Relaxed surfaces of IrGe4 (P3121)

Miller indices refer to the conventional cell with roughly a = 6.2 Å, c = 7.8 Å. A slab's termination, or an adsorbate's site, needn't be the most stable one. Unless it was free, the lattice is the bulk crystal's, which may come from another functional.

A (10-11) slab (24 Ge and 6 Ir atoms), relaxed in RPBE with the first 14 atoms held:
30
Lattice="6.3297 0 0 3.1649 9.6498 0 0 0 22.2089" pbc="T T F"
Ir 5.329 7.73 9.349
Ir 5.166 1.243 9.426
Ir 2.164 4.406 9.504
Ge 3.033 6.767 10.01
Ge 0.929 0.08 10.377
Ge 7.537 8.616 10.396
Ge 2.913 2.085 10.537
Ge 5.532 2.389 11.693
Ge 3.669 4.511 11.682
Ge 7.08 4.511 11.682
Ge 5.532 6.634 11.671
Ge 2.913 6.938 12.827
Ge 1.207 0.407 12.969
Ge 7.259 8.942 12.987
Ge 6.158 7.466 6.82
Ge 5.592 0.479 6.875
Ge 2.23 5.575 7.139
Ge 3.546 7.828 7.443
Ge 3.101 0.237 8.137
Ge 1.103 2.137 8.482
Ge 4.468 3.628 8.673
Ge 6.296 5.471 8.771
Ge 3.041 2.268 13.666
Ir 2.171 4.656 13.816
Ir 5.354 1.291 13.887
Ir 5.131 7.698 13.884
Ge 6.393 3.468 14.466
Ge 4.47 5.357 14.625
Ge 7.33 6.787 14.78
Ge 3.004 8.767 15.011

A (10-11) slab (24 Ge and 6 Ir atoms), relaxed in RPBE with the first 15 atoms held:
30
Lattice="6.3297 0 0 3.1649 9.6498 0 0 0 22.2089" pbc="T T F"
Ge 5.592 0.479 5.625
Ge 6.158 7.466 5.57
Ge 2.23 5.575 5.889
Ge 3.546 7.828 6.193
Ge 3.101 0.237 6.887
Ge 1.103 2.137 7.232
Ge 4.468 3.628 7.423
Ge 6.296 5.471 7.521
Ir 5.329 7.73 8.099
Ir 5.166 1.243 8.176
Ir 2.164 4.406 8.254
Ge 3.033 6.767 8.76
Ge 0.929 0.08 9.127
Ge 7.537 8.616 9.146
Ge 2.913 2.085 9.287
Ge 5.51 2.454 10.395
Ge 3.711 4.468 10.425
Ge 7.098 4.543 10.392
Ge 5.546 6.62 10.377
Ge 2.851 7.04 11.567
Ge 1.338 0.487 11.741
Ge 7.233 9.009 11.746
Ge 3.11 2.338 12.497
Ir 2.201 4.703 12.53
Ir 5.405 1.34 12.606
Ir 5.146 7.727 12.594
Ge 6.421 3.518 13.161
Ge 4.498 5.403 13.297
Ge 7.332 6.822 13.527
Ge 3.038 8.823 13.719

A (10-11) slab (24 Ge and 6 Ir atoms), relaxed in RPBE with the first 15 atoms held:
30
Lattice="6.3297 0 0 3.1649 9.6498 0 0 0 22.2089" pbc="T T F"
Ge 3.004 8.767 5.948
Ge 7.33 6.787 6.179
Ge 4.47 5.357 6.334
Ge 6.393 3.468 6.493
Ir 5.354 1.291 7.071
Ir 2.171 4.656 7.143
Ir 5.131 7.698 7.074
Ge 3.041 2.268 7.293
Ge 1.207 0.407 7.99
Ge 7.259 8.942 7.972
Ge 2.913 6.938 8.132
Ge 5.532 2.389 9.266
Ge 3.669 4.511 9.277
Ge 7.08 4.511 9.277
Ge 5.532 6.634 9.287
Ge 2.932 2.005 10.289
Ge 0.886 0.026 10.529
Ge 7.536 8.623 10.583
Ge 2.955 6.749 11.103
Ir 2.176 4.336 11.433
Ir 5.303 7.732 11.524
Ir 5.149 1.281 11.584
Ge 6.293 5.468 12.173
Ge 1.111 2.14 12.32
Ge 4.462 3.622 12.267
Ge 2.996 0.252 12.749
Ge 3.556 7.746 13.54
Ge 2.25 5.454 13.835
Ge 5.416 0.314 14.067
Ge 6.16 7.484 14.076

A (10-11) slab with N added as an adsorbate (24 Ge, 6 Ir and 1 N atoms), relaxed in RPBE with the first 15 atoms held:
31
Lattice="6.3297 0 0 3.1649 9.6498 0 0 0 22.2089" pbc="T T F"
Ge 3.004 8.767 5.948
Ge 7.33 6.787 6.179
Ge 4.47 5.357 6.334
Ge 6.393 3.468 6.493
Ir 5.354 1.291 7.071
Ir 2.171 4.656 7.143
Ir 5.131 7.698 7.074
Ge 3.041 2.268 7.293
Ge 1.207 0.407 7.99
Ge 7.259 8.942 7.972
Ge 2.913 6.938 8.132
Ge 5.532 2.389 9.266
Ge 3.669 4.511 9.277
Ge 7.08 4.511 9.277
Ge 5.532 6.634 9.287
Ge 3 2.049 10.374
Ge 1.056 0.123 10.493
Ge 7.537 8.641 10.565
Ge 3.001 6.794 11.004
Ir 2.196 4.418 11.457
Ir 5.307 7.764 11.563
Ir 5.218 1.254 11.661
Ge 6.299 5.502 12.092
Ge 1.072 2.38 12.321
Ge 4.471 3.642 12.393
Ge 3.33 0.118 13
Ge 3.465 9.519 13.292
N 1.778 1.115 13.577
Ge 4.009 7.136 13.792
Ge 2.178 5.232 13.999
Ge 6.502 7.403 14.138

A (10-11) slab with N added as an adsorbate (24 Ge, 6 Ir and 1 N atoms), relaxed in RPBE with the first 15 atoms held:
31
Lattice="6.3297 0 0 3.1649 9.6498 0 0 0 22.2089" pbc="T T F"
Ge 5.592 0.479 5.625
Ge 6.158 7.466 5.57
Ge 2.23 5.575 5.889
Ge 3.546 7.828 6.193
Ge 3.101 0.237 6.887
Ge 1.103 2.137 7.232
Ge 4.468 3.628 7.423
Ge 6.296 5.471 7.521
Ir 5.329 7.73 8.099
Ir 5.166 1.243 8.176
Ir 2.164 4.406 8.254
Ge 3.033 6.767 8.76
Ge 0.929 0.08 9.127
Ge 7.537 8.616 9.146
Ge 2.913 2.085 9.287
Ge 5.529 2.414 10.414
Ge 3.695 4.513 10.419
Ge 7.094 4.49 10.406
Ge 5.516 6.617 10.399
Ge 2.829 7.015 11.613
Ge 1.409 0.465 11.651
Ge 7.295 8.884 11.789
Ge 3.181 2.294 12.343
Ir 2.195 4.62 12.536
Ir 5.448 1.267 12.629
Ir 5.09 7.695 12.669
Ge 6.566 3.29 13.426
Ge 6.832 6.16 13.514
Ge 4.116 5.543 13.711
Ge 3.454 9.154 13.874
N 5.725 4.766 14.316

A (10-11) slab (24 Ge and 6 Ir atoms), relaxed in RPBE with the first 15 atoms held:
30
Lattice="6.3297 0 0 3.1649 9.6498 0 0 0 22.2089" pbc="T T F"
Ge 3.004 8.767 5.948
Ge 7.33 6.787 6.179
Ge 4.47 5.357 6.334
Ge 6.393 3.468 6.493
Ir 5.354 1.291 7.071
Ir 2.171 4.656 7.143
Ir 5.131 7.698 7.074
Ge 3.041 2.268 7.293
Ge 1.207 0.407 7.99
Ge 7.259 8.942 7.972
Ge 2.913 6.938 8.132
Ge 5.532 2.389 9.266
Ge 3.669 4.511 9.277
Ge 7.08 4.511 9.277
Ge 5.532 6.634 9.287
Ge 2.949 2 10.332
Ge 0.979 0.078 10.508
Ge 7.486 8.63 10.588
Ge 2.971 6.799 10.991
Ir 2.17 4.418 11.444
Ir 5.145 1.253 11.575
Ir 5.266 7.744 11.601
Ge 0.986 2.347 12.14
Ge 6.256 5.462 12.105
Ge 4.426 3.623 12.312
Ge 3.357 0.053 13.023
Ge 3.815 9.599 13.304
Ge 3.941 7.086 13.832
Ge 2.049 5.2 13.998
Ge 6.451 7.31 14.124

A (10-11) slab with Ir beyond the crystal's formula (32 Ge and 9 Ir atoms), relaxed in r2SCAN:
41
Lattice="6.2332 0 0 3.1166 9.4899 0 0 0 25.3378" pbc="T T F"
Ge 2.94 0.237 7.247
Ge 0.975 2.179 7.443
Ge 4.389 3.587 7.616
Ge 6.257 5.412 7.748
Ir 5.042 1.298 8.318
Ge 3.012 6.6 8.323
Ir 5.27 7.564 8.282
Ir 2.127 4.272 8.366
Ge 0.851 0.021 9.149
Ge 7.524 8.396 9.096
Ge 2.816 1.995 9.333
Ge 5.452 2.374 10.512
Ge 6.936 4.439 10.47
Ge 3.556 4.51 10.451
Ge 5.345 6.456 10.459
Ge 2.85 6.811 11.593
Ge 7.16 8.736 11.648
Ge 1.162 0.365 11.686
Ge 2.943 2.18 11.976
Ir 2.097 4.524 12.595
Ir 5.213 1.243 12.743
Ir 5.095 7.628 12.669
Ge 6.06 3.587 13.362
Ge 4.278 5.401 13.651
Ge 7.16 6.521 13.69
Ge 2.85 8.446 13.745
Ge 2.335 3.393 14.826
Ge 0.44 1.257 14.887
Ge 3.819 1.328 14.868
Ge 5.345 8.801 14.879
Ge 5.932 3.772 16.004
Ge 3.967 5.746 16.188
Ge 7.524 6.861 16.242
Ir 5.243 1.495 16.972
Ir 1.926 4.469 17.02
Ge 3.012 8.657 17.015
Ir 5.27 7.693 17.056
Ge 3.141 0.355 17.59
Ge 1.272 2.18 17.722
Ge 4.092 3.588 17.895
Ge 6.057 5.53 18.091

A (10-11) slab (72 Ge and 18 Ir atoms), relaxed in r2SCAN:
90
Lattice="6.2332 0 0 0 18.9799 0 0 0 27.6645" pbc="T T F"
Ge 5.487 0.528 6.885
Ge 2.893 16.885 6.904
Ge 5.264 15.019 7.16
Ge 0.376 17.233 7.401
Ge 3.044 0.249 8.135
Ge 6.078 9.724 8.395
Ge 1.142 2.137 8.524
Ge 4.125 11.617 8.59
Ge 1.276 13.06 8.663
Ge 4.45 3.604 8.78
Ge 3.047 14.874 8.778
Ge 0.077 5.412 8.928
Ir 5.113 1.255 9.384
Ir 5.301 7.572 9.446
Ir 2.098 17.119 9.4
Ir 2.186 4.251 9.508
Ge 3.048 6.592 9.515
Ir 1.931 10.811 9.461
Ir 5.248 13.799 9.47
Ge 6.012 16.176 9.718
Ge 1.313 8.404 10.266
Ge 3.969 9.504 10.317
Ge 4.31 17.969 10.3
Ge 0.944 0.1 10.378
Ge 2.921 1.985 10.506
Ge 5.943 11.513 10.489
Ge 5.509 2.352 11.641
Ge 0.731 4.435 11.613
Ge 3.58 4.502 11.613
Ge 5.378 6.454 11.624
Ge 0.481 13.962 11.605
Ge 3.862 13.959 11.624
Ge 2.278 15.983 11.599
Ge 2.349 11.897 11.66
Ge 2.869 6.808 12.756
Ge 0.952 8.739 12.814
Ge 4.296 9.857 12.843
Ge 6.016 16.287 12.775
Ge 4.086 18.229 12.842
Ge 1.217 0.391 12.894
Ge 2.992 2.199 13.176
Ge 6.079 11.669 13.173
Ir 2.122 4.521 13.769
Ir 5.118 7.628 13.832
Ir 5.253 14.004 13.775
Ir 2.025 17.118 13.832
Ir 5.253 1.253 13.89
Ir 2.122 10.736 13.896
Ge 6.079 3.588 14.492
Ge 2.992 13.058 14.489
Ge 4.296 5.4 14.821
Ge 1.217 14.865 14.771
Ge 4.086 16.007 14.822
Ge 0.952 6.518 14.85
Ge 2.869 8.449 14.908
Ge 6.016 17.95 14.89
Ge 3.862 1.298 16.041
Ge 2.349 3.36 16.004
Ge 5.378 8.803 16.04
Ge 5.509 12.904 16.024
Ge 0.481 1.295 16.06
Ge 0.731 10.822 16.051
Ge 3.58 10.755 16.051
Ge 2.278 18.254 16.065
Ge 5.943 3.744 17.175
Ge 2.921 13.272 17.158
Ge 3.969 5.753 17.347
Ge 0.944 15.157 17.287
Ge 1.313 6.853 17.399
Ge 4.31 16.267 17.364
Ge 6.012 18.061 17.947
Ge 3.048 8.664 18.15
Ir 5.248 1.458 18.194
Ir 1.931 4.446 18.204
Ir 5.301 7.685 18.219
Ir 2.186 11.006 18.157
Ir 5.113 14.002 18.281
Ir 2.098 17.118 18.265
Ge 0.077 9.845 18.737
Ge 3.047 0.383 18.887
Ge 4.45 11.653 18.884
Ge 1.276 2.197 19.001
Ge 4.125 3.64 19.075
Ge 1.142 13.12 19.141
Ge 6.078 5.533 19.269
Ge 3.044 15.007 19.529
Ge 0.376 17.004 20.264
Ge 5.264 0.238 20.504
Ge 5.487 14.729 20.78
Ge 2.893 17.352 20.761

A (10-11) slab with Ge2Ir2 beyond the crystal's formula (66 Ge and 18 Ir atoms), relaxed in r2SCAN:
84
Lattice="6.2332 0 0 0 18.9799 0 0 0 27.6645" pbc="T T F"
Ge 6.135 18.09 8.185
Ge 2.872 0.329 8.358
Ge 6.022 9.74 8.392
Ge 1.028 2.262 8.587
Ge 4.037 11.674 8.603
Ge 4.431 3.612 8.748
Ge 1.18 13.101 8.777
Ge 0.055 5.439 8.896
Ge 3.082 14.951 8.899
Ir 5.113 1.228 9.384
Ir 5.271 7.575 9.432
Ir 2.016 17.131 9.419
Ir 2.16 4.277 9.508
Ge 3.017 6.621 9.477
Ir 1.876 10.813 9.489
Ir 5.146 13.759 9.565
Ge 5.996 16.041 9.785
Ge 1.279 8.41 10.25
Ge 3.938 9.505 10.307
Ge 4.234 17.92 10.276
Ge 0.964 0.174 10.464
Ge 2.914 2.042 10.492
Ge 5.873 11.469 10.498
Ge 5.474 2.392 11.631
Ge 0.729 4.464 11.605
Ge 3.588 4.562 11.592
Ge 5.367 6.469 11.617
Ge 0.416 13.88 11.643
Ge 2.197 15.945 11.612
Ge 2.294 11.86 11.685
Ge 3.769 13.932 11.681
Ge 5.939 16.302 12.699
Ge 2.852 6.824 12.751
Ge 0.934 8.74 12.812
Ge 4.267 9.844 12.836
Ge 4.045 18.219 12.843
Ge 1.176 0.39 12.953
Ge 2.967 2.201 13.131
Ge 6.053 11.655 13.19
Ir 2.11 4.522 13.745
Ir 5.104 7.628 13.832
Ir 5.212 14.014 13.782
Ir 1.943 17.118 13.832
Ir 5.212 1.243 13.882
Ir 2.11 10.735 13.92
Ge 6.053 3.602 14.474
Ge 2.967 13.056 14.534
Ge 1.176 14.866 14.711
Ge 4.267 5.413 14.829
Ge 4.045 16.018 14.822
Ge 0.934 6.516 14.853
Ge 2.852 8.433 14.914
Ge 5.939 17.934 14.965
Ge 3.769 1.325 15.984
Ge 0.416 1.376 16.022
Ge 2.294 3.397 15.979
Ge 5.367 8.788 16.048
Ge 5.474 12.865 16.034
Ge 3.588 10.695 16.072
Ge 0.729 10.793 16.059
Ge 2.197 18.292 16.052
Ge 5.873 3.788 17.167
Ge 2.914 13.215 17.173
Ge 0.964 15.083 17.201
Ge 3.938 5.751 17.357
Ge 1.279 6.847 17.415
Ge 4.234 16.317 17.388
Ge 5.996 18.196 17.88
Ir 5.146 1.498 18.099
Ir 1.876 4.444 18.176
Ir 5.271 7.682 18.232
Ge 3.017 8.636 18.188
Ir 2.16 10.98 18.157
Ir 2.016 17.106 18.245
Ir 5.113 14.029 18.28
Ge 3.082 0.306 18.766
Ge 0.055 9.818 18.768
Ge 1.18 2.156 18.887
Ge 4.431 11.645 18.916
Ge 4.037 3.583 19.061
Ge 1.028 12.995 19.077
Ge 6.022 5.517 19.273
Ge 2.872 14.928 19.306
Ge 6.135 16.147 19.48

A (10-11) slab with Ir beyond the crystal's formula (68 Ge and 18 Ir atoms), relaxed in r2SCAN:
86
Lattice="6.2332 0 0 0 18.9799 0 0 0 27.6645" pbc="T T F"
Ge 3.665 16.927 7.323
Ge 2.946 0.338 8.152
Ge 6.009 18.05 8.196
Ge 6.021 9.732 8.391
Ge 1.069 2.212 8.58
Ge 4.04 11.665 8.591
Ge 1.138 13.077 8.643
Ge 4.433 3.583 8.723
Ge 3.035 14.873 8.742
Ge 0.05 5.413 8.919
Ir 5.118 1.212 9.377
Ir 5.267 7.567 9.439
Ir 1.996 17.172 9.386
Ir 2.172 4.259 9.509
Ge 3.012 6.609 9.488
Ir 1.874 10.823 9.468
Ir 5.154 13.758 9.543
Ge 5.987 16.049 9.844
Ge 1.277 8.408 10.248
Ge 3.929 9.505 10.297
Ge 4.199 17.966 10.311
Ge 1.017 0.202 10.466
Ge 2.948 2.029 10.503
Ge 5.878 11.48 10.484
Ge 5.476 2.344 11.644
Ge 0.711 4.443 11.602
Ge 3.557 4.539 11.61
Ge 5.352 6.457 11.62
Ge 0.418 13.883 11.622
Ge 2.217 15.959 11.579
Ge 2.289 11.879 11.662
Ge 3.782 13.949 11.653
Ge 2.83 6.822 12.748
Ge 5.958 16.307 12.694
Ge 0.918 8.736 12.81
Ge 4.245 9.839 12.828
Ge 4.043 18.219 12.887
Ge 1.183 0.402 12.967
Ge 2.974 2.213 13.176
Ge 6.033 11.648 13.172
Ir 2.087 4.522 13.761
Ir 5.083 7.628 13.832
Ir 5.212 14.012 13.757
Ir 1.947 17.118 13.832
Ir 5.212 1.245 13.907
Ir 2.087 10.735 13.903
Ge 6.033 3.609 14.492
Ge 2.974 13.044 14.489
Ge 1.183 14.855 14.698
Ge 4.245 5.418 14.837
Ge 4.043 16.018 14.778
Ge 0.918 6.521 14.855
Ge 2.83 8.435 14.916
Ge 5.958 17.93 14.97
Ge 3.782 1.308 16.012
Ge 0.418 1.374 16.043
Ge 2.289 3.378 16.002
Ge 5.352 8.8 16.044
Ge 5.476 12.913 16.02
Ge 3.557 10.718 16.054
Ge 0.711 10.814 16.062
Ge 2.217 18.277 16.086
Ge 5.878 3.777 17.18
Ge 2.948 13.228 17.161
Ge 1.017 15.055 17.199
Ge 3.929 5.752 17.367
Ge 1.277 6.848 17.416
Ge 4.199 16.271 17.354
Ge 5.987 18.188 17.82
Ir 5.154 1.499 18.122
Ir 1.874 4.434 18.197
Ir 5.267 7.69 18.226
Ge 3.012 8.648 18.177
Ir 2.172 10.998 18.155
Ir 5.118 14.045 18.287
Ir 1.996 17.064 18.279
Ge 0.05 9.844 18.745
Ge 3.035 0.384 18.922
Ge 4.433 11.674 18.941
Ge 1.138 2.18 19.022
Ge 4.04 3.592 19.074
Ge 1.069 13.044 19.084
Ge 6.021 5.525 19.273
Ge 2.946 14.919 19.512
Ge 6.009 16.187 19.469
Ge 3.665 17.31 20.341

A (10-11) slab with Ge2 beyond the crystal's formula (74 Ge and 18 Ir atoms), relaxed in r2SCAN:
92
Lattice="6.2332 0 0 0 18.9799 0 0 0 27.6645" pbc="T T F"
Ge 5.503 0.619 6.878
Ge 2.878 16.887 6.878
Ge 5.255 15.051 7.101
Ge 0.366 17.277 7.354
Ge 3.062 0.269 8.092
Ge 3.018 8.574 8.196
Ge 6.006 9.805 8.352
Ge 1.076 2.132 8.492
Ge 4.167 11.704 8.595
Ge 1.312 13.077 8.606
Ge 4.367 3.633 8.798
Ge 3.06 14.889 8.769
Ge 0.01 5.453 8.9
Ir 5.066 1.282 9.423
Ir 5.155 7.644 9.421
Ir 1.994 10.743 9.376
Ir 5.277 13.803 9.437
Ir 2.096 17.133 9.374
Ir 2.083 4.246 9.535
Ge 6.01 16.201 9.644
Ge 2.923 6.532 9.821
Ge 1.137 8.434 10.287
Ge 4.3 17.975 10.288
Ge 0.923 0.102 10.366
Ge 2.844 1.954 10.488
Ge 4.083 9.666 10.463
Ge 6.042 11.561 10.491
Ge 3.555 4.354 11.644
Ge 5.344 6.45 11.613
Ge 2.361 11.927 11.63
Ge 0.51 14.02 11.571
Ge 3.884 13.988 11.589
Ge 2.287 16.001 11.583
Ge 5.456 2.35 11.661
Ge 0.679 4.43 11.654
Ge 2.839 6.808 12.698
Ge 6.03 16.298 12.768
Ge 4.098 18.223 12.84
Ge 1.202 0.376 12.881
Ge 0.948 8.734 12.85
Ge 4.308 9.883 12.951
Ge 2.983 2.172 13.228
Ge 6.099 11.691 13.161
Ir 2.116 4.52 13.782
Ir 5.077 7.628 13.832
Ir 5.261 14.008 13.751
Ir 2.04 17.118 13.832
Ir 5.261 1.248 13.914
Ir 2.116 10.737 13.882
Ge 2.983 13.085 14.437
Ge 6.099 3.566 14.503
Ge 4.308 5.374 14.714
Ge 0.948 6.523 14.814
Ge 1.202 14.881 14.784
Ge 4.098 16.013 14.825
Ge 6.03 17.938 14.896
Ge 2.839 8.449 14.966
Ge 2.361 3.33 16.034
Ge 0.679 10.826 16.01
Ge 3.555 10.903 16.02
Ge 5.456 12.907 16.003
Ge 0.51 1.237 16.094
Ge 3.884 1.269 16.075
Ge 5.344 8.807 16.051
Ge 2.287 18.235 16.081
Ge 6.042 3.696 17.173
Ge 4.083 5.591 17.202
Ge 2.844 13.303 17.177
Ge 0.923 15.155 17.299
Ge 1.137 6.823 17.378
Ge 4.3 16.262 17.377
Ge 2.923 8.725 17.844
Ge 6.01 18.035 18.021
Ir 2.083 11.011 18.129
Ir 5.277 1.454 18.228
Ir 5.155 7.613 18.244
Ir 5.066 13.975 18.242
Ir 1.994 4.514 18.289
Ir 2.096 17.103 18.29
Ge 0.01 9.804 18.765
Ge 3.06 0.368 18.895
Ge 4.367 11.624 18.866
Ge 1.312 2.18 19.059
Ge 4.167 3.553 19.069
Ge 1.076 13.125 19.172
Ge 6.006 5.452 19.312
Ge 3.018 6.683 19.469
Ge 3.062 14.988 19.573
Ge 0.366 16.96 20.311
Ge 5.255 0.206 20.564
Ge 5.503 14.638 20.786
Ge 2.878 17.35 20.786

A (10-11) slab with Ge4 beyond the crystal's formula (40 Ge and 9 Ir atoms), relaxed in r2SCAN:
49
Lattice="6.2332 0 0 3.1166 9.4899 0 0 0 27.6645" pbc="T T F"
Ge 5.548 0.579 6.869
Ge 6.004 7.377 6.875
Ge 2.162 5.533 7.128
Ge 3.498 7.761 7.391
Ge 3.094 0.226 8.114
Ge 1.142 2.074 8.487
Ge 4.438 3.589 8.673
Ge 6.203 5.388 8.759
Ir 5.1 1.275 9.398
Ir 2.173 4.293 9.441
Ir 5.232 7.627 9.386
Ge 2.917 6.679 9.696
Ge 7.441 8.477 10.302
Ge 0.943 0.098 10.368
Ge 2.896 2.006 10.484
Ge 5.503 2.397 11.637
Ge 3.616 4.457 11.595
Ge 7.004 4.465 11.607
Ge 5.421 6.495 11.592
Ge 2.932 6.789 12.779
Ge 7.232 8.737 12.843
Ge 1.242 0.392 12.882
Ge 3.019 2.197 13.21
Ir 2.167 4.515 13.781
Ir 5.17 7.628 13.832
Ir 5.283 1.252 13.884
Ge 6.135 3.57 14.454
Ge 4.358 5.375 14.783
Ge 7.232 6.52 14.822
Ge 2.932 8.468 14.885
Ge 2.386 3.37 16.028
Ge 0.499 1.31 16.069
Ge 3.888 1.302 16.057
Ge 5.421 8.762 16.073
Ge 6.013 3.761 17.181
Ge 4.06 5.669 17.296
Ge 7.441 6.78 17.362
Ge 2.917 8.578 17.969
Ir 5.29 1.474 18.224
Ir 1.983 4.492 18.266
Ir 5.232 7.63 18.278
Ge 3.086 0.379 18.906
Ge 1.322 2.178 18.991
Ge 4.259 3.693 19.177
Ge 6.211 5.541 19.55
Ge 3.498 7.496 20.274
Ge 5.278 0.234 20.537
Ge 2.432 5.188 20.796
Ge 6.004 7.88 20.79
